Relaxed structures from a DFT study of an adlayer of CO on Si-terminated C49-TiSi2(021) (axes a < c < b)

They can include metastable forms and reference structures, such as a clean host or a free molecule. Learned potentials proposed many of the starting structures, and made any amorphous part.

A slab (COSi60Ti30), relaxed in rev-vdW-DF2 with the first 50 atoms held:
92
Lattice="11.7086 0 0 -1.6479 11.592 0 0 0 25" pbc="T T F"
Si 1.822 2.099 6
Si 10.859 4.418 6
Si 8.188 6.736 6
Si 5.517 9.055 6
Si 2.845 11.373 6
Si 8.806 2.053 6.371
Si 6.135 4.371 6.371
Si 3.464 6.689 6.371
Si 0.793 9.008 6.371
Si 9.83 11.326 6.371
Ti 7.108 0.096 7.026
Ti 4.437 2.414 7.026
Ti 1.766 4.732 7.026
Ti -0.906 7.051 7.026
Ti 8.132 9.369 7.026
Ti 11.299 2.226 7.299
Ti 8.627 4.544 7.299
Ti 5.956 6.863 7.299
Ti 3.285 9.181 7.299
Ti 0.614 11.499 7.299
Si 9.6 0.269 7.954
Si 6.929 2.587 7.954
Si 4.258 4.906 7.954
Si 1.586 7.224 7.954
Si -1.085 9.543 7.954
Si 4.876 0.222 8.325
Si 2.205 2.541 8.325
Si -0.466 4.859 8.325
Si 8.571 7.177 8.325
Si 5.9 9.496 8.325
Si 0.732 0.844 9.162
Si 9.77 3.162 9.162
Si 7.098 5.481 9.162
Si 4.427 7.799 9.162
Si 1.756 10.117 9.162
Si 7.717 0.797 9.533
Si 5.045 3.115 9.533
Si 2.374 5.434 9.533
Si -0.297 7.752 9.533
Si 8.74 10.07 9.533
Ti 3.347 1.158 10.188
Ti 0.676 3.477 10.188
Ti 9.713 5.795 10.188
Ti 7.042 8.114 10.188
Ti 4.371 10.432 10.188
Ti 10.209 0.97 10.46
Ti 7.538 3.289 10.46
Ti 4.866 5.607 10.46
Ti 2.195 7.926 10.46
Ti -0.476 10.244 10.46
Si 5.849 1.329 11.135
Si 3.164 3.664 11.126
Si 0.497 5.969 11.133
Si 9.548 8.285 11.126
Si 6.858 10.615 11.135
Si 1.153 1.322 11.516
Si 10.185 3.641 11.515
Si 7.513 5.964 11.516
Si 4.834 8.29 11.535
Si 2.184 10.589 11.535
Si 8.714 1.946 12.321
Si 6.045 4.271 12.327
Si 3.37 6.597 12.334
Si 0.715 8.902 12.334
Si 9.744 11.223 12.327
Si 3.922 1.847 12.759
Si 1.249 4.135 12.808
Si 10.284 6.455 12.808
Si 7.643 8.78 12.759
Si 4.953 11.103 12.84
Ti 11.247 2.166 13.334
Ti 8.576 4.484 13.334
Ti 5.912 6.815 13.348
Ti 0.573 11.449 13.348
Ti 3.242 9.132 13.513
Ti 6.46 2.056 13.611
Ti 3.788 4.364 13.606
Ti 1.1 6.663 13.587
Ti 10.154 9.002 13.606
Ti 7.492 11.322 13.611
Si 4.747 0.223 14.363
Si 2.139 2.43 14.353
Si -0.562 4.749 14.355
Si 8.471 7.097 14.353
Si 5.919 9.368 14.363
Si 8.885 2.143 14.634
Si 6.214 4.466 14.643
Si 9.914 11.418 14.643
Si 3.523 6.736 14.655
Si 0.83 9.073 14.655
C 3.385 9.297 15.578
O 3.466 9.389 16.735

A slab (COSi60Ti30), relaxed in rev-vdW-DF2 with the first 50 atoms held:
92
Lattice="11.7086 0 0 -1.6479 11.592 0 0 0 25" pbc="T T F"
Si 1.822 2.099 6
Si 10.859 4.418 6
Si 8.188 6.736 6
Si 5.517 9.055 6
Si 2.845 11.373 6
Si 8.806 2.053 6.371
Si 6.135 4.371 6.371
Si 3.464 6.689 6.371
Si 0.793 9.008 6.371
Si 9.83 11.326 6.371
Ti 7.108 0.096 7.026
Ti 4.437 2.414 7.026
Ti 1.766 4.732 7.026
Ti -0.906 7.051 7.026
Ti 8.132 9.369 7.026
Ti 11.299 2.226 7.299
Ti 8.627 4.544 7.299
Ti 5.956 6.863 7.299
Ti 3.285 9.181 7.299
Ti 0.614 11.499 7.299
Si 9.6 0.269 7.954
Si 6.929 2.587 7.954
Si 4.258 4.906 7.954
Si 1.586 7.224 7.954
Si -1.085 9.543 7.954
Si 4.876 0.222 8.325
Si 2.205 2.541 8.325
Si -0.466 4.859 8.325
Si 8.571 7.177 8.325
Si 5.9 9.496 8.325
Si 0.732 0.844 9.162
Si 9.77 3.162 9.162
Si 7.098 5.481 9.162
Si 4.427 7.799 9.162
Si 1.756 10.117 9.162
Si 7.717 0.797 9.533
Si 5.045 3.115 9.533
Si 2.374 5.434 9.533
Si -0.297 7.752 9.533
Si 8.74 10.07 9.533
Ti 3.347 1.158 10.188
Ti 0.676 3.477 10.188
Ti 9.713 5.795 10.188
Ti 7.042 8.114 10.188
Ti 4.371 10.432 10.188
Ti 10.209 0.97 10.46
Ti 7.538 3.289 10.46
Ti 4.866 5.607 10.46
Ti 2.195 7.926 10.46
Ti -0.476 10.244 10.46
Si 5.831 1.345 11.088
Si 3.173 3.651 11.14
Si 0.498 5.972 11.136
Si 9.536 8.289 11.137
Si 6.892 10.601 11.112
Si 1.13 1.304 11.529
Si 10.189 3.646 11.54
Si 7.52 5.962 11.511
Si 4.839 8.262 11.509
Si 2.143 10.576 11.512
Si 6.048 4.275 12.322
Si 3.366 6.569 12.322
Si 0.681 8.892 12.329
Si 8.747 1.974 12.355
Si 9.698 11.225 12.361
Si 4.972 11.059 12.621
Si 3.941 1.841 12.848
Si 1.25 4.137 12.812
Si 10.289 6.464 12.818
Si 7.617 8.781 12.806
Ti 5.912 6.793 13.323
Ti 3.249 9.114 13.342
Ti 11.231 2.157 13.398
Ti 8.564 4.506 13.37
Ti 0.574 11.461 13.403
Ti 6.505 2.009 13.516
Ti 3.796 4.365 13.62
Ti 1.117 6.685 13.608
Ti 10.139 9.012 13.623
Ti 7.337 11.329 13.638
Si 4.921 0.004 14.273
Si 5.762 9.335 14.301
Si 2.119 2.454 14.372
Si -0.53 4.786 14.377
Si 8.476 7.094 14.363
Si 6.225 4.434 14.64
Si 3.548 6.771 14.64
Si 0.85 9.081 14.652
Si 9.84 11.426 14.684
Si 8.857 2.212 14.825
C 7.615 0.745 14.894
O 6.287 0.828 15.293

A slab (C3O3Si60Ti30), relaxed in rev-vdW-DF2 with the first 50 atoms held:
96
Lattice="11.7086 0 0 -1.6479 11.592 0 0 0 25" pbc="T T F"
Si 1.822 2.099 6
Si 10.859 4.418 6
Si 8.188 6.736 6
Si 5.517 9.055 6
Si 2.845 11.373 6
Si 8.806 2.053 6.371
Si 6.135 4.371 6.371
Si 3.464 6.689 6.371
Si 0.793 9.008 6.371
Si 9.83 11.326 6.371
Ti 7.108 0.096 7.026
Ti 4.437 2.414 7.026
Ti 1.766 4.732 7.026
Ti -0.906 7.051 7.026
Ti 8.132 9.369 7.026
Ti 11.299 2.226 7.299
Ti 8.627 4.544 7.299
Ti 5.956 6.863 7.299
Ti 3.285 9.181 7.299
Ti 0.614 11.499 7.299
Si 9.6 0.269 7.954
Si 6.929 2.587 7.954
Si 4.258 4.906 7.954
Si 1.586 7.224 7.954
Si -1.085 9.543 7.954
Si 4.876 0.222 8.325
Si 2.205 2.541 8.325
Si -0.466 4.859 8.325
Si 8.571 7.177 8.325
Si 5.9 9.496 8.325
Si 0.732 0.844 9.162
Si 9.77 3.162 9.162
Si 7.098 5.481 9.162
Si 4.427 7.799 9.162
Si 1.756 10.117 9.162
Si 7.717 0.797 9.533
Si 5.045 3.115 9.533
Si 2.374 5.434 9.533
Si -0.297 7.752 9.533
Si 8.74 10.07 9.533
Ti 3.347 1.158 10.188
Ti 0.676 3.477 10.188
Ti 9.713 5.795 10.188
Ti 7.042 8.114 10.188
Ti 4.371 10.432 10.188
Ti 10.209 0.97 10.46
Ti 7.538 3.289 10.46
Ti 4.866 5.607 10.46
Ti 2.195 7.926 10.46
Ti -0.476 10.244 10.46
Si 5.84 1.333 11.116
Si 3.173 3.647 11.121
Si 0.509 5.962 11.125
Si 9.526 8.298 11.125
Si 6.858 10.61 11.121
Si 1.137 1.338 11.535
Si 10.185 3.644 11.546
Si 7.517 5.96 11.546
Si 4.859 8.269 11.535
Si 2.173 10.598 11.518
Si 8.721 1.96 12.339
Si 6.056 4.273 12.339
Si 3.392 6.58 12.33
Si 0.703 8.905 12.321
Si 9.731 11.239 12.33
Si 3.93 1.806 12.755
Si 1.277 4.128 12.785
Si 10.31 6.483 12.75
Si 7.602 8.8 12.785
Si 4.93 11.101 12.755
Ti 3.234 9.117 13.341
Ti 0.557 11.44 13.341
Ti 11.243 2.184 13.512
Ti 8.593 4.505 13.508
Ti 5.923 6.802 13.512
Ti 6.436 2.02 13.574
Ti 3.777 4.339 13.579
Ti 1.124 6.692 13.606
Ti 10.162 9.01 13.606
Ti 7.459 11.305 13.579
Si 4.774 0.105 14.334
Si 2.196 2.397 14.35
Si -0.498 4.828 14.33
Si 8.545 7.142 14.33
Si 5.759 9.467 14.35
Si 3.511 6.74 14.649
Si 0.872 9.099 14.633
Si 9.874 11.38 14.649
Si 8.813 2.083 14.663
Si 6.165 4.382 14.663
C 11.339 2.361 15.578
C 8.718 4.649 15.575
C 6.085 6.922 15.578
O -0.302 2.457 16.736
O 8.79 4.731 16.734
O 6.17 7.002 16.736

A slab (C3O3Si60Ti30), relaxed in rev-vdW-DF2 with the first 50 atoms held:
96
Lattice="11.7086 0 0 -1.6479 11.592 0 0 0 25" pbc="T T F"
Si 1.822 2.099 6
Si 10.859 4.418 6
Si 8.188 6.736 6
Si 5.517 9.055 6
Si 2.845 11.373 6
Si 8.806 2.053 6.371
Si 6.135 4.371 6.371
Si 3.464 6.689 6.371
Si 0.793 9.008 6.371
Si 9.83 11.326 6.371
Ti 7.108 0.096 7.026
Ti 4.437 2.414 7.026
Ti 1.766 4.732 7.026
Ti -0.906 7.051 7.026
Ti 8.132 9.369 7.026
Ti 11.299 2.226 7.299
Ti 8.627 4.544 7.299
Ti 5.956 6.863 7.299
Ti 3.285 9.181 7.299
Ti 0.614 11.499 7.299
Si 9.6 0.269 7.954
Si 6.929 2.587 7.954
Si 4.258 4.906 7.954
Si 1.586 7.224 7.954
Si -1.085 9.543 7.954
Si 4.876 0.222 8.325
Si 2.205 2.541 8.325
Si -0.466 4.859 8.325
Si 8.571 7.177 8.325
Si 5.9 9.496 8.325
Si 0.732 0.844 9.162
Si 9.77 3.162 9.162
Si 7.098 5.481 9.162
Si 4.427 7.799 9.162
Si 1.756 10.117 9.162
Si 7.717 0.797 9.533
Si 5.045 3.115 9.533
Si 2.374 5.434 9.533
Si -0.297 7.752 9.533
Si 8.74 10.07 9.533
Ti 3.347 1.158 10.188
Ti 0.676 3.477 10.188
Ti 9.713 5.795 10.188
Ti 7.042 8.114 10.188
Ti 4.371 10.432 10.188
Ti 10.209 0.97 10.46
Ti 7.538 3.289 10.46
Ti 4.866 5.607 10.46
Ti 2.195 7.926 10.46
Ti -0.476 10.244 10.46
Si 5.84 1.339 11.126
Si 3.175 3.652 11.126
Si 0.501 5.97 11.123
Si 9.538 8.291 11.119
Si 6.863 10.609 11.123
Si 1.135 1.307 11.511
Si 10.178 3.625 11.512
Si 7.509 5.953 11.509
Si 4.827 8.268 11.512
Si 2.157 10.581 11.51
Si 8.709 1.928 12.327
Si 6.041 4.262 12.315
Si 3.354 6.575 12.327
Si 0.683 8.88 12.336
Si 9.719 11.2 12.337
Si 3.926 1.826 12.804
Si 1.275 4.139 12.796
Si 10.3 6.475 12.794
Si 7.633 8.79 12.794
Si 4.942 11.119 12.794
Ti 8.583 4.494 13.346
Ti 5.913 6.811 13.345
Ti 0.572 11.453 13.343
Ti 11.257 2.17 13.356
Ti 3.236 9.132 13.357
Ti 6.458 2.06 13.599
Ti 3.803 4.366 13.599
Ti 1.117 6.677 13.66
Ti 10.161 9.009 13.672
Ti 7.476 11.319 13.66
Si -0.594 4.702 14.269
Si 8.434 7.02 14.284
Si 5.761 9.348 14.269
Si 4.811 0.149 14.364
Si 2.142 2.465 14.366
Si 8.88 2.159 14.644
Si 6.206 4.452 14.637
Si 3.56 6.777 14.644
Si 0.917 9.149 14.644
Si 9.952 11.47 14.644
C 0.884 6.559 15.729
C 10.025 8.855 15.746
C 7.395 11.072 15.73
O 0.769 6.508 16.88
O 9.958 8.777 16.899
O 7.362 10.951 16.881

A slab (C3O3Si60Ti30), relaxed in rev-vdW-DF2 with the first 50 atoms held:
96
Lattice="11.7086 0 0 -1.6479 11.592 0 0 0 25" pbc="T T F"
Si 1.822 2.099 6
Si 10.859 4.418 6
Si 8.188 6.736 6
Si 5.517 9.055 6
Si 2.845 11.373 6
Si 8.806 2.053 6.371
Si 6.135 4.371 6.371
Si 3.464 6.689 6.371
Si 0.793 9.008 6.371
Si 9.83 11.326 6.371
Ti 7.108 0.096 7.026
Ti 4.437 2.414 7.026
Ti 1.766 4.732 7.026
Ti -0.906 7.051 7.026
Ti 8.132 9.369 7.026
Ti 11.299 2.226 7.299
Ti 8.627 4.544 7.299
Ti 5.956 6.863 7.299
Ti 3.285 9.181 7.299
Ti 0.614 11.499 7.299
Si 9.6 0.269 7.954
Si 6.929 2.587 7.954
Si 4.258 4.906 7.954
Si 1.586 7.224 7.954
Si -1.085 9.543 7.954
Si 4.876 0.222 8.325
Si 2.205 2.541 8.325
Si -0.466 4.859 8.325
Si 8.571 7.177 8.325
Si 5.9 9.496 8.325
Si 0.732 0.844 9.162
Si 9.77 3.162 9.162
Si 7.098 5.481 9.162
Si 4.427 7.799 9.162
Si 1.756 10.117 9.162
Si 7.717 0.797 9.533
Si 5.045 3.115 9.533
Si 2.374 5.434 9.533
Si -0.297 7.752 9.533
Si 8.74 10.07 9.533
Ti 3.347 1.158 10.188
Ti 0.676 3.477 10.188
Ti 9.713 5.795 10.188
Ti 7.042 8.114 10.188
Ti 4.371 10.432 10.188
Ti 10.209 0.97 10.46
Ti 7.538 3.289 10.46
Ti 4.866 5.607 10.46
Ti 2.195 7.926 10.46
Ti -0.476 10.244 10.46
Si 5.839 1.343 11.113
Si 3.163 3.645 11.135
Si 0.508 5.97 11.113
Si 9.517 8.3 11.126
Si 6.879 10.59 11.126
Si 1.145 1.319 11.545
Si 10.201 3.64 11.535
Si 7.509 5.97 11.536
Si 4.853 8.275 11.536
Si 2.168 10.611 11.535
Si 8.736 1.952 12.335
Si 6.045 4.28 12.332
Si 3.387 6.587 12.332
Si 0.703 8.924 12.335
Si 9.743 11.226 12.337
Si 10.304 6.473 12.713
Si 4.958 11.112 12.713
Si 3.951 1.812 12.785
Si 1.238 4.167 12.785
Si 7.611 8.769 12.831
Ti 8.585 4.493 13.354
Ti 3.24 9.132 13.354
Ti 11.264 2.171 13.512
Ti 5.906 6.805 13.51
Ti 0.564 11.457 13.512
Ti 6.464 2.042 13.597
Ti 3.778 4.353 13.586
Ti 1.112 6.687 13.597
Ti 10.145 8.977 13.578
Ti 7.46 11.307 13.578
Si 4.894 0.084 14.348
Si 2.166 2.496 14.327
Si -0.606 4.858 14.348
Si 8.586 7.019 14.346
Si 5.741 9.488 14.346
Si 6.199 4.411 14.65
Si 3.495 6.758 14.65
Si 8.851 2.115 14.657
Si 0.849 9.06 14.657
Si 9.844 11.342 14.659
C 2.314 0.045 15.577
C -0.281 2.298 15.577
C 6.046 6.967 15.575
O 2.381 0.143 16.735
O -0.194 2.377 16.735
O 6.133 7.066 16.731

A slab (C3O3Si60Ti30), relaxed in rev-vdW-DF2 with the first 50 atoms held:
96
Lattice="11.7086 0 0 -1.6479 11.592 0 0 0 25" pbc="T T F"
Si 1.822 2.099 6
Si 10.859 4.418 6
Si 8.188 6.736 6
Si 5.517 9.055 6
Si 2.845 11.373 6
Si 8.806 2.053 6.371
Si 6.135 4.371 6.371
Si 3.464 6.689 6.371
Si 0.793 9.008 6.371
Si 9.83 11.326 6.371
Ti 7.108 0.096 7.026
Ti 4.437 2.414 7.026
Ti 1.766 4.732 7.026
Ti -0.906 7.051 7.026
Ti 8.132 9.369 7.026
Ti 11.299 2.226 7.299
Ti 8.627 4.544 7.299
Ti 5.956 6.863 7.299
Ti 3.285 9.181 7.299
Ti 0.614 11.499 7.299
Si 9.6 0.269 7.954
Si 6.929 2.587 7.954
Si 4.258 4.906 7.954
Si 1.586 7.224 7.954
Si -1.085 9.543 7.954
Si 4.876 0.222 8.325
Si 2.205 2.541 8.325
Si -0.466 4.859 8.325
Si 8.571 7.177 8.325
Si 5.9 9.496 8.325
Si 0.732 0.844 9.162
Si 9.77 3.162 9.162
Si 7.098 5.481 9.162
Si 4.427 7.799 9.162
Si 1.756 10.117 9.162
Si 7.717 0.797 9.533
Si 5.045 3.115 9.533
Si 2.374 5.434 9.533
Si -0.297 7.752 9.533
Si 8.74 10.07 9.533
Ti 3.347 1.158 10.188
Ti 0.676 3.477 10.188
Ti 9.713 5.795 10.188
Ti 7.042 8.114 10.188
Ti 4.371 10.432 10.188
Ti 10.209 0.97 10.46
Ti 7.538 3.289 10.46
Ti 4.866 5.607 10.46
Ti 2.195 7.926 10.46
Ti -0.476 10.244 10.46
Si 5.84 1.333 11.127
Si 3.174 3.658 11.123
Si 0.503 5.967 11.123
Si 9.532 8.293 11.123
Si 6.869 10.612 11.123
Si 1.143 1.311 11.507
Si 10.171 3.629 11.512
Si 7.504 5.944 11.512
Si 4.831 8.271 11.507
Si 2.153 10.575 11.516
Si 8.694 1.938 12.327
Si 6.037 4.243 12.327
Si 3.356 6.579 12.328
Si 0.677 8.875 12.334
Si 9.736 11.203 12.328
Si 3.918 1.843 12.795
Si 1.273 4.137 12.801
Si 10.302 6.473 12.787
Si 7.612 8.798 12.801
Si 4.968 11.093 12.795
Ti 11.263 2.171 13.334
Ti 5.907 6.82 13.334
Ti 8.578 4.488 13.365
Ti 3.246 9.122 13.356
Ti 0.561 11.453 13.356
Ti 3.799 4.378 13.607
Ti 7.494 11.333 13.606
Ti 6.449 2.034 13.657
Ti 1.118 6.676 13.664
Ti 10.147 9.001 13.664
Si 4.747 0.073 14.26
Si -0.601 4.702 14.268
Si 8.434 7.022 14.268
Si 2.14 2.462 14.371
Si 5.832 9.42 14.371
Si 8.899 2.145 14.645
Si 6.214 4.475 14.645
Si 3.575 6.799 14.644
Si 0.898 9.129 14.643
Si 9.923 11.451 14.644
C 6.284 1.844 15.731
C 0.947 6.509 15.737
C 10.005 8.809 15.737
O 6.208 1.757 16.882
O 0.862 6.435 16.889
O 9.944 8.714 16.889

A slab (C5O5Si60Ti30), relaxed in rev-vdW-DF2 with the first 50 atoms held:
100
Lattice="11.7086 0 0 -1.6479 11.592 0 0 0 25" pbc="T T F"
Si 1.822 2.099 6
Si 10.859 4.418 6
Si 8.188 6.736 6
Si 5.517 9.055 6
Si 2.845 11.373 6
Si 8.806 2.053 6.371
Si 6.135 4.371 6.371
Si 3.464 6.689 6.371
Si 0.793 9.008 6.371
Si 9.83 11.326 6.371
Ti 7.108 0.096 7.026
Ti 4.437 2.414 7.026
Ti 1.766 4.732 7.026
Ti -0.906 7.051 7.026
Ti 8.132 9.369 7.026
Ti 11.299 2.226 7.299
Ti 8.627 4.544 7.299
Ti 5.956 6.863 7.299
Ti 3.285 9.181 7.299
Ti 0.614 11.499 7.299
Si 9.6 0.269 7.954
Si 6.929 2.587 7.954
Si 4.258 4.906 7.954
Si 1.586 7.224 7.954
Si -1.085 9.543 7.954
Si 4.876 0.222 8.325
Si 2.205 2.541 8.325
Si -0.466 4.859 8.325
Si 8.571 7.177 8.325
Si 5.9 9.496 8.325
Si 0.732 0.844 9.162
Si 9.77 3.162 9.162
Si 7.098 5.481 9.162
Si 4.427 7.799 9.162
Si 1.756 10.117 9.162
Si 7.717 0.797 9.533
Si 5.045 3.115 9.533
Si 2.374 5.434 9.533
Si -0.297 7.752 9.533
Si 8.74 10.07 9.533
Ti 3.347 1.158 10.188
Ti 0.676 3.477 10.188
Ti 9.713 5.795 10.188
Ti 7.042 8.114 10.188
Ti 4.371 10.432 10.188
Ti 10.209 0.97 10.46
Ti 7.538 3.289 10.46
Ti 4.866 5.607 10.46
Ti 2.195 7.926 10.46
Ti -0.476 10.244 10.46
Si 5.841 1.334 11.114
Si 3.17 3.653 11.114
Si 0.499 5.971 11.114
Si 9.536 8.289 11.114
Si 6.865 10.608 11.114
Si 1.132 1.304 11.512
Si 10.17 3.623 11.512
Si 7.498 5.941 11.511
Si 4.827 8.26 11.511
Si 2.156 10.578 11.512
Si 8.695 1.925 12.332
Si 6.024 4.243 12.332
Si 3.353 6.561 12.332
Si 0.682 8.88 12.332
Si 9.719 11.198 12.332
Si 3.939 1.84 12.784
Si 1.268 4.159 12.784
Si 10.305 6.477 12.784
Si 7.634 8.796 12.784
Si 4.962 11.114 12.784
Ti 11.259 2.18 13.358
Ti 8.588 4.499 13.358
Ti 5.917 6.817 13.358
Ti 3.246 9.136 13.358
Ti 0.574 11.454 13.358
Ti 6.465 2.053 13.652
Ti 3.794 4.371 13.652
Ti 1.122 6.689 13.652
Ti 10.16 9.008 13.652
Ti 7.488 11.326 13.652
Si 4.757 0.085 14.276
Si 2.086 2.403 14.276
Si -0.586 4.722 14.276
Si 8.452 7.04 14.276
Si 5.781 9.359 14.276
Si 8.911 2.173 14.649
Si 6.239 4.491 14.649
Si 3.568 6.81 14.649
Si 0.897 9.127 14.649
Si 9.934 11.446 14.649
C 6.337 1.907 15.725
C 3.666 4.224 15.725
C 0.995 6.542 15.725
C 10.032 8.86 15.725
C 7.36 11.179 15.725
O 6.271 1.831 16.88
O 3.6 4.148 16.879
O 0.93 6.466 16.879
O 9.966 8.784 16.879
O 7.294 11.103 16.879

A slab (C5O5Si60Ti30), relaxed in rev-vdW-DF2 with the first 50 atoms held:
100
Lattice="11.7086 0 0 -1.6479 11.592 0 0 0 25" pbc="T T F"
Si 1.822 2.099 6
Si 10.859 4.418 6
Si 8.188 6.736 6
Si 5.517 9.055 6
Si 2.845 11.373 6
Si 8.806 2.053 6.371
Si 6.135 4.371 6.371
Si 3.464 6.689 6.371
Si 0.793 9.008 6.371
Si 9.83 11.326 6.371
Ti 7.108 0.096 7.026
Ti 4.437 2.414 7.026
Ti 1.766 4.732 7.026
Ti -0.906 7.051 7.026
Ti 8.132 9.369 7.026
Ti 11.299 2.226 7.299
Ti 8.627 4.544 7.299
Ti 5.956 6.863 7.299
Ti 3.285 9.181 7.299
Ti 0.614 11.499 7.299
Si 9.6 0.269 7.954
Si 6.929 2.587 7.954
Si 4.258 4.906 7.954
Si 1.586 7.224 7.954
Si -1.085 9.543 7.954
Si 4.876 0.222 8.325
Si 2.205 2.541 8.325
Si -0.466 4.859 8.325
Si 8.571 7.177 8.325
Si 5.9 9.496 8.325
Si 0.732 0.844 9.162
Si 9.77 3.162 9.162
Si 7.098 5.481 9.162
Si 4.427 7.799 9.162
Si 1.756 10.117 9.162
Si 7.717 0.797 9.533
Si 5.045 3.115 9.533
Si 2.374 5.434 9.533
Si -0.297 7.752 9.533
Si 8.74 10.07 9.533
Ti 3.347 1.158 10.188
Ti 0.676 3.477 10.188
Ti 9.713 5.795 10.188
Ti 7.042 8.114 10.188
Ti 4.371 10.432 10.188
Ti 10.209 0.97 10.46
Ti 7.538 3.289 10.46
Ti 4.866 5.607 10.46
Ti 2.195 7.926 10.46
Ti -0.476 10.244 10.46
Si 5.839 1.332 11.111
Si 3.168 3.65 11.111
Si 0.497 5.968 11.111
Si 9.534 8.287 11.111
Si 6.863 10.605 11.111
Si 1.151 1.327 11.55
Si 10.188 3.645 11.549
Si 7.517 5.963 11.55
Si 4.846 8.282 11.549
Si 2.174 10.6 11.549
Si 8.724 1.958 12.335
Si 6.053 4.276 12.335
Si 3.382 6.594 12.335
Si 0.71 8.913 12.335
Si 9.748 11.231 12.335
Si 3.923 1.822 12.743
Si 1.252 4.141 12.743
Si 10.289 6.459 12.743
Si 7.618 8.777 12.743
Si 4.947 11.096 12.743
Ti 11.247 2.167 13.509
Ti 8.577 4.485 13.509
Ti 5.905 6.804 13.509
Ti 3.234 9.122 13.509
Ti 0.563 11.441 13.509
Ti 6.439 2.022 13.572
Ti 3.767 4.341 13.572
Ti 1.096 6.659 13.572
Ti 10.133 8.977 13.572
Ti 7.462 11.296 13.572
Si 4.825 0.163 14.321
Si 2.154 2.481 14.321
Si -0.517 4.8 14.321
Si 8.52 7.118 14.321
Si 5.848 9.437 14.321
Si 8.816 2.064 14.659
Si 6.145 4.382 14.659
Si 3.474 6.7 14.659
Si 0.802 9.019 14.659
Si 9.84 11.337 14.659
C 11.362 2.3 15.578
C 8.692 4.617 15.578
C 6.019 6.936 15.578
C 3.349 9.255 15.578
C 0.677 11.573 15.578
O 2.397 0.064 16.736
O -0.275 2.383 16.736
O 8.764 4.7 16.736
O 6.091 7.019 16.737
O 3.421 9.337 16.736

A slab (C5O5Si60Ti30), relaxed in rev-vdW-DF2 with the first 50 atoms held:
100
Lattice="11.7086 0 0 -1.6479 11.592 0 0 0 25" pbc="T T F"
Si 1.822 2.099 6
Si 10.859 4.418 6
Si 8.188 6.736 6
Si 5.517 9.055 6
Si 2.845 11.373 6
Si 8.806 2.053 6.371
Si 6.135 4.371 6.371
Si 3.464 6.689 6.371
Si 0.793 9.008 6.371
Si 9.83 11.326 6.371
Ti 7.108 0.096 7.026
Ti 4.437 2.414 7.026
Ti 1.766 4.732 7.026
Ti -0.906 7.051 7.026
Ti 8.132 9.369 7.026
Ti 11.299 2.226 7.299
Ti 8.627 4.544 7.299
Ti 5.956 6.863 7.299
Ti 3.285 9.181 7.299
Ti 0.614 11.499 7.299
Si 9.6 0.269 7.954
Si 6.929 2.587 7.954
Si 4.258 4.906 7.954
Si 1.586 7.224 7.954
Si -1.085 9.543 7.954
Si 4.876 0.222 8.325
Si 2.205 2.541 8.325
Si -0.466 4.859 8.325
Si 8.571 7.177 8.325
Si 5.9 9.496 8.325
Si 0.732 0.844 9.162
Si 9.77 3.162 9.162
Si 7.098 5.481 9.162
Si 4.427 7.799 9.162
Si 1.756 10.117 9.162
Si 7.717 0.797 9.533
Si 5.045 3.115 9.533
Si 2.374 5.434 9.533
Si -0.297 7.752 9.533
Si 8.74 10.07 9.533
Ti 3.347 1.158 10.188
Ti 0.676 3.477 10.188
Ti 9.713 5.795 10.188
Ti 7.042 8.114 10.188
Ti 4.371 10.432 10.188
Ti 10.209 0.97 10.46
Ti 7.538 3.289 10.46
Ti 4.866 5.607 10.46
Ti 2.195 7.926 10.46
Ti -0.476 10.244 10.46
Si 5.84 1.328 11.116
Si 3.18 3.65 11.107
Si 0.49 5.975 11.117
Si 9.537 8.282 11.121
Si 6.86 10.619 11.111
Si 1.138 1.309 11.509
Si 10.164 3.643 11.53
Si 7.511 5.933 11.534
Si 4.832 8.261 11.506
Si 2.153 10.573 11.51
Si 8.694 1.953 12.336
Si 6.034 4.242 12.341
Si 3.357 6.566 12.337
Si 0.675 8.876 12.332
Si 9.735 11.202 12.325
Si 1.286 4.155 12.742
Si 7.61 8.818 12.748
Si 3.933 1.838 12.778
Si 10.301 6.47 12.816
Si 4.969 11.093 12.787
Ti 11.266 2.184 13.347
Ti 3.249 9.131 13.345
Ti 5.91 6.829 13.358
Ti 0.569 11.448 13.361
Ti 8.599 4.485 13.539
Ti 6.45 2.033 13.636
Ti 7.498 11.334 13.591
Ti 3.783 4.371 13.652
Ti 1.13 6.687 13.665
Ti 10.141 9.006 13.658
Si 4.751 0.077 14.257
Si 2.072 2.4 14.267
Si -0.5 4.676 14.275
Si 8.386 7.114 14.269
Si 5.854 9.423 14.357
Si 0.898 9.129 14.642
Si 9.914 11.433 14.645
Si 8.896 2.093 14.661
Si 6.189 4.487 14.656
Si 3.589 6.831 14.651
C 8.748 4.627 15.607
C 6.283 1.956 15.712
C 3.594 4.246 15.722
C 1.022 6.54 15.741
C 10.056 8.79 15.731
O 8.84 4.73 16.762
O 6.196 1.916 16.867
O 3.502 4.18 16.875
O 0.958 6.465 16.895
O 10.022 8.678 16.883
